Relaxed crystal structures

La2Cu2O5 (I41/amd), relaxed in r2SCAN:
{"group": "I4_1/amd", "origin": 2, "cell": {"a": 7.129, "c": 10.842}, "sites": [["La", "8d", 0, 0, 0.5], ["Cu", "8c", 0, 0, 0], ["O", "16g", 0.2075, 0.4575, 0.875], ["O", "4b", 0, 0.25, 0.375]]}

LaCuO3 (Imma), relaxed in r2SCAN:
{"group": "Imma", "cell": {"a": 5.425, "b": 7.676, "c": 5.515}, "sites": [["La", "4e", 0, 0.25, 0.5033], ["Cu", "4a", 0, 0, 0], ["O", "4e", 0, 0.25, 0.0624], ["O", "8g", 0.25, 0.9665, 0.25]]}
